Relaxed crystal structures

TaRe3 (Pm-3m), no spin, relaxed in r2SCAN:
{"group": "Pm-3m", "cell": {"a": 3.961}, "sites": [["Ta", "1a", 0, 0, 0], ["Re", "3c", 0, 0.5, 0.5]]}
